Relaxed structures from a DFT study of Ir on C's site in C (Fd-3m)

They can include metastable forms, forms that only their symmetry keeps from distorting, and reference structures, such as a clean host or a free molecule. Many lattices were held, and may come from another functional. Learned potentials proposed many of the starting structures, and made any amorphous part.

A supercell with the defect (215 C and 1 Ir atoms, charge -1), relaxed in r2SCAN:
216
Lattice="0 0 10.6793 0 -10.6793 0 10.6793 0 0" pbc="T T T"
C 0.442 -10.248 0.436
C 4.008 -10.242 0.442
C 7.565 -10.237 0.443
C 2.219 -8.502 0.398
C 5.792 -8.457 0.442
C 9.336 -8.461 0.439
C 0.421 -6.699 0.404
C 4.052 -6.668 0.398
C 7.566 -6.675 0.443
C 2.249 -4.87 0.404
C 5.798 -4.891 0.436
C 9.339 -4.894 0.445
C 0.445 -3.11 0.445
C 4.011 -3.106 0.439
C 7.564 -3.112 0.443
C 2.225 -1.337 0.443
C 5.787 -1.335 0.443
C 9.342 -1.334 0.443
C 1.25 -7.711 1.188
C 3.262 -5.7 1.188
C 3.12 -9.359 1.33
C 10.21 -9.373 1.332
C 6.68 -9.349 1.333
C 4.91 -7.57 1.33
C 8.455 -7.565 1.334
C 6.679 -5.784 1.332
C 10.225 -5.78 1.337
C 1.33 -3.995 1.337
C 4.923 -3.98 1.332
C 8.447 -3.997 1.336
C 3.116 -2.225 1.334
C 6.679 -2.218 1.335
C 10.226 -2.217 1.336
C 4.9 -0.451 1.333
C 1.334 -0.449 1.332
C 8.448 -0.449 1.335
C 5.802 -10.252 2.227
C 2.228 -10.242 2.221
C 9.331 -10.247 2.223
C 0.421 -8.496 2.201
C 4.052 -8.502 2.231
C 7.566 -8.457 2.225
C 5.793 -6.678 2.221
C 9.342 -6.673 2.227
C 4.046 -4.87 2.201
C 7.563 -4.892 2.225
C 0.372 -4.821 2.243
C 2.223 -3.112 2.227
C 5.797 -3.102 2.222
C 9.308 -3.078 2.229
C 0.443 -1.333 2.225
C 4.007 -1.337 2.224
C 7.559 -1.329 2.226
Ir 2.087 -6.536 2.363
C 1.34 -9.357 3.11
C 4.93 -9.38 3.111
C 8.451 -9.348 3.116
C 6.679 -7.567 3.116
C 10.225 -7.562 3.12
C 4.907 -5.789 3.11
C 8.446 -5.781 3.119
C 3.113 -3.995 3.12
C 6.675 -4 3.116
C 10.175 -3.946 3.114
C 1.331 -2.217 3.119
C 4.898 -2.221 3.116
C 8.436 -2.206 3.115
C 3.118 -0.449 3.116
C 6.679 -0.45 3.114
C 10.23 -0.445 3.116
C 3.262 -7.712 3.2
C 1.025 -5.475 3.424
C 0.446 -10.235 4.004
C 4.014 -10.248 4.008
C 7.565 -10.236 4.006
C 2.249 -8.496 4.029
C 5.798 -8.464 4.008
C 9.339 -8.455 4.005
C 4.046 -6.699 4.029
C 7.563 -6.675 4.007
C 5.786 -4.895 4.004
C 9.318 -4.882 4.017
C 0.433 -3.089 4.017
C 4.005 -3.11 4.005
C 7.557 -3.108 4.008
C 2.225 -1.333 4.007
C 5.787 -1.335 4.006
C 9.338 -1.327 4.008
C 0.371 -6.657 4.078
C 2.207 -4.821 4.078
C 3.118 -9.373 4.92
C 6.679 -9.348 4.898
C 10.235 -9.342 4.894
C 1.33 -7.562 4.904
C 4.923 -7.568 4.92
C 8.447 -7.564 4.903
C 3.113 -5.78 4.904
C 6.675 -5.784 4.899
C 4.893 -4.005 4.894
C 8.441 -3.998 4.902
C 3.114 -2.217 4.903
C 6.671 -2.223 4.897
C 10.227 -2.212 4.902
C 1.334 -0.445 4.899
C 4.898 -0.449 4.898
C 8.453 -0.441 4.897
C 10.175 -5.786 4.954
C 1.336 -3.946 4.954
C 2.227 -10.247 5.798
C 5.786 -10.236 5.785
C 9.344 -10.232 5.785
C 0.445 -8.455 5.79
C 4.011 -8.461 5.793
C 7.564 -8.456 5.787
C 2.223 -6.673 5.787
C 5.797 -6.677 5.798
C 9.308 -6.671 5.821
C 0.433 -4.883 5.811
C 4.005 -4.894 5.79
C 7.557 -4.891 5.791
C 2.221 -3.078 5.821
C 5.782 -3.114 5.785
C 9.34 -3.11 5.789
C 0.442 -1.327 5.791
C 4.007 -1.334 5.787
C 7.563 -1.334 5.786
C 1.333 -9.348 6.678
C 4.898 -9.348 6.678
C 8.454 -9.344 6.675
C 3.116 -7.565 6.675
C 6.679 -7.564 6.682
C 10.226 -7.564 6.682
C 1.331 -5.781 6.683
C 4.898 -5.783 6.678
C 8.436 -5.785 6.693
C 3.114 -3.997 6.682
C 6.671 -4.003 6.676
C 10.227 -3.998 6.688
C 1.335 -2.206 6.693
C 4.894 -2.225 6.675
C 8.452 -2.222 6.677
C 3.114 -0.449 6.682
C 6.675 -0.445 6.676
C 10.232 -0.441 6.676
C 0.444 -10.236 7.564
C 4.007 -10.237 7.564
C 7.565 -10.235 7.564
C 2.225 -8.457 7.563
C 5.787 -8.457 7.564
C 9.342 -8.456 7.565
C 0.442 -6.675 7.566
C 4.007 -6.675 7.563
C 7.559 -6.673 7.57
C 2.225 -4.892 7.566
C 5.786 -4.893 7.564
C 9.338 -4.891 7.572
C 0.442 -3.108 7.572
C 4.007 -3.112 7.565
C 7.563 -3.113 7.566
C 2.223 -1.329 7.57
C 5.785 -1.335 7.564
C 9.343 -1.334 7.566
C 3.116 -9.349 8.449
C 4.9 -7.566 8.449
C 6.679 -5.785 8.45
C 1.335 -0.45 8.45
C 6.675 -9.345 8.454
C 10.231 -9.348 8.45
C 1.334 -7.567 8.45
C 8.447 -7.564 8.45
C 3.118 -5.784 8.45
C 10.23 -5.784 8.454
C 1.334 -4 8.454
C 4.898 -4.002 8.45
C 8.453 -4.003 8.458
C 3.115 -2.218 8.45
C 6.675 -2.224 8.454
C 10.232 -2.223 8.458
C 4.896 -0.445 8.454
C 8.454 -0.445 8.454
C 2.223 -10.252 9.327
C 5.786 -10.235 9.343
C 9.344 -10.236 9.343
C 0.442 -8.464 9.331
C 4.008 -8.457 9.337
C 7.565 -8.457 9.342
C 2.228 -6.678 9.336
C 5.802 -6.673 9.327
C 9.331 -6.677 9.332
C 0.446 -4.895 9.343
C 4.014 -4.891 9.331
C 7.565 -4.893 9.343
C 2.227 -3.102 9.332
C 5.786 -3.114 9.343
C 9.344 -3.114 9.347
C 0.444 -1.335 9.343
C 4.007 -1.335 9.342
C 7.565 -1.335 9.344
C 1.339 -9.38 10.199
C 4.897 -9.346 10.233
C 8.451 -9.348 10.231
C 3.12 -7.57 10.219
C 6.68 -7.566 10.229
C 10.21 -7.568 10.206
C 1.34 -5.789 10.222
C 4.93 -5.789 10.199
C 8.451 -5.783 10.231
C 3.118 -3.98 10.206
C 6.679 -4.002 10.231
C 10.235 -4.005 10.237
C 1.333 -2.221 10.231
C 4.898 -2.221 10.231
C 8.454 -2.225 10.235
C 3.116 -0.451 10.229
C 6.675 -0.445 10.233
C 10.231 -0.449 10.231

A supercell with the defect (215 C and 1 Ir atoms, charge +1), relaxed in r2SCAN:
216
Lattice="0 0 10.6793 0 -10.6793 0 10.6793 0 0" pbc="T T T"
C 4.172 -6.841 0.278
C 2.056 -4.726 0.276
C 0.44 -10.238 0.444
C 4.008 -10.24 0.442
C 7.572 -10.242 0.444
C 2.226 -8.472 0.445
C 5.822 -8.492 0.438
C 9.341 -8.46 0.444
C 0.428 -6.674 0.446
C 7.571 -6.678 0.442
C 5.802 -4.896 0.445
C 9.339 -4.892 0.442
C 0.408 -3.077 0.438
C 4.004 -3.098 0.446
C 7.569 -3.11 0.444
C 2.222 -1.329 0.442
C 5.79 -1.331 0.444
C 9.337 -1.327 0.444
C 3.115 -9.354 1.335
C 6.692 -9.362 1.333
C 10.217 -9.362 1.336
C 1.287 -7.613 1.348
C 4.944 -7.613 1.32
C 8.454 -7.568 1.335
Ir 3.113 -5.782 1.337
C 6.684 -5.785 1.335
C 10.224 -5.785 1.335
C 1.286 -3.956 1.321
C 4.943 -3.957 1.348
C 8.454 -4.001 1.335
C 3.115 -2.215 1.335
C 6.692 -2.208 1.336
C 10.217 -2.207 1.333
C 1.332 -0.445 1.335
C 4.898 -0.445 1.335
C 8.454 -0.445 1.334
C 2.222 -10.24 2.228
C 5.79 -10.238 2.225
C 9.337 -10.242 2.226
C 0.408 -8.492 2.232
C 4.004 -8.472 2.224
C 7.569 -8.46 2.225
C 5.802 -6.674 2.223
C 9.339 -6.678 2.228
C 0.428 -4.896 2.224
C 7.571 -4.892 2.228
C 2.226 -3.098 2.224
C 5.822 -3.078 2.232
C 9.341 -3.11 2.225
C 0.44 -1.331 2.225
C 4.008 -1.329 2.228
C 7.572 -1.327 2.226
C 2.056 -6.844 2.393
C 4.174 -4.726 2.393
C 1.326 -9.362 3.124
C 4.897 -9.35 3.117
C 8.452 -9.348 3.118
C 6.68 -7.567 3.117
C 10.217 -7.573 3.124
C 8.454 -5.785 3.118
C 6.692 -3.996 3.124
C 10.229 -4.003 3.117
C 1.333 -2.22 3.117
C 4.904 -2.208 3.124
C 8.457 -2.221 3.118
C 3.115 -0.445 3.118
C 6.678 -0.443 3.118
C 10.23 -0.447 3.118
C 3.102 -7.613 3.163
C 1.286 -5.799 3.164
C 4.943 -5.771 3.163
C 3.129 -3.956 3.164
C 0.439 -10.242 4.01
C 4.006 -10.238 4.009
C 7.564 -10.234 4.006
C 2.218 -8.492 4.042
C 5.785 -8.455 4.005
C 9.337 -8.46 4.01
C 0.408 -6.681 4.042
C 4.004 -6.674 4.022
C 7.569 -6.675 4.009
C 2.226 -4.896 4.022
C 5.822 -4.887 4.042
C 9.341 -4.894 4.01
C 0.445 -3.115 4.005
C 4.012 -3.078 4.042
C 7.573 -3.109 4.01
C 2.224 -1.331 4.01
C 5.791 -1.327 4.01
C 9.345 -1.335 4.006
C 3.113 -9.362 4.912
C 6.675 -9.345 4.895
C 10.231 -9.348 4.898
C 1.326 -7.573 4.912
C 4.897 -7.567 4.9
C 8.452 -7.567 4.899
C 3.115 -5.785 4.905
C 6.692 -5.783 4.912
C 10.217 -5.786 4.912
C 1.333 -4.003 4.9
C 4.904 -3.996 4.912
C 8.457 -4.002 4.899
C 3.116 -2.207 4.912
C 6.678 -2.221 4.898
C 10.234 -2.224 4.895
C 1.332 -0.447 4.899
C 4.897 -0.443 4.899
C 8.454 -0.445 4.896
C 2.224 -10.242 5.792
C 5.786 -10.234 5.784
C 9.343 -10.236 5.786
C 0.439 -8.46 5.792
C 4.006 -8.46 5.788
C 7.565 -8.456 5.784
C 2.222 -6.678 5.79
C 5.79 -6.675 5.788
C 9.337 -6.676 5.792
C 0.44 -4.894 5.788
C 4.008 -4.892 5.79
C 7.572 -4.894 5.792
C 2.224 -3.11 5.788
C 5.79 -3.109 5.792
C 9.345 -3.113 5.784
C 0.443 -1.335 5.784
C 4.006 -1.327 5.792
C 7.566 -1.334 5.786
C 1.332 -9.348 6.677
C 4.898 -9.348 6.672
C 8.454 -9.346 6.675
C 3.115 -7.568 6.675
C 6.679 -7.567 6.672
C 10.23 -7.567 6.677
C 1.332 -5.785 6.675
C 4.898 -5.785 6.675
C 8.454 -5.785 6.675
C 3.115 -4.001 6.675
C 6.678 -4.002 6.677
C 10.23 -4.002 6.672
C 1.332 -2.221 6.672
C 4.897 -2.221 6.677
C 8.454 -2.223 6.675
C 3.115 -0.445 6.675
C 6.676 -0.445 6.675
C 10.233 -0.445 6.675
C 0.443 -10.234 7.565
C 4.006 -10.242 7.557
C 7.566 -10.236 7.563
C 2.225 -8.46 7.56
C 5.791 -8.46 7.557
C 9.345 -8.456 7.565
C 0.44 -6.675 7.56
C 4.008 -6.678 7.559
C 7.572 -6.676 7.557
C 2.222 -4.892 7.559
C 5.79 -4.894 7.56
C 9.337 -4.894 7.557
C 0.439 -3.109 7.556
C 4.006 -3.11 7.56
C 7.564 -3.113 7.565
C 2.224 -1.327 7.556
C 5.786 -1.335 7.565
C 9.343 -1.334 7.563
C 3.117 -9.362 8.437
C 1.333 -7.567 8.449
C 4.904 -7.574 8.437
C 3.115 -5.785 8.445
C 6.692 -5.787 8.437
C 10.217 -5.783 8.437
C 1.326 -3.996 8.437
C 4.897 -4.003 8.449
C 3.113 -2.207 8.437
C 6.678 -9.348 8.451
C 10.234 -9.345 8.454
C 8.457 -7.567 8.451
C 8.452 -4.002 8.451
C 6.675 -2.224 8.454
C 10.231 -2.221 8.451
C 1.332 -0.443 8.451
C 4.897 -0.447 8.451
C 8.454 -0.445 8.453
C 2.225 -10.238 9.339
C 5.791 -10.242 9.339
C 9.345 -10.234 9.343
C 0.445 -8.455 9.344
C 4.012 -8.492 9.307
C 7.572 -8.46 9.339
C 2.226 -6.674 9.327
C 5.822 -6.682 9.307
C 9.341 -6.675 9.339
C 0.408 -4.887 9.307
C 4.004 -4.896 9.327
C 7.569 -4.894 9.339
C 2.218 -3.077 9.307
C 5.785 -3.115 9.344
C 9.337 -3.109 9.339
C 0.439 -1.327 9.339
C 4.006 -1.331 9.339
C 7.564 -1.335 9.343
C 4.904 -9.362 10.225
C 1.333 -9.35 10.232
C 8.457 -9.348 10.232
C 3.13 -7.613 10.186
C 6.692 -7.574 10.225
C 10.229 -7.567 10.232
C 1.287 -5.771 10.186
C 4.944 -5.799 10.186
C 8.454 -5.785 10.231
C 3.101 -3.956 10.186
C 6.68 -4.003 10.232
C 10.217 -3.996 10.225
C 1.326 -2.207 10.225
C 4.897 -2.22 10.232
C 8.452 -2.221 10.232
C 3.115 -0.445 10.231
C 6.678 -0.447 10.232
C 10.23 -0.443 10.232
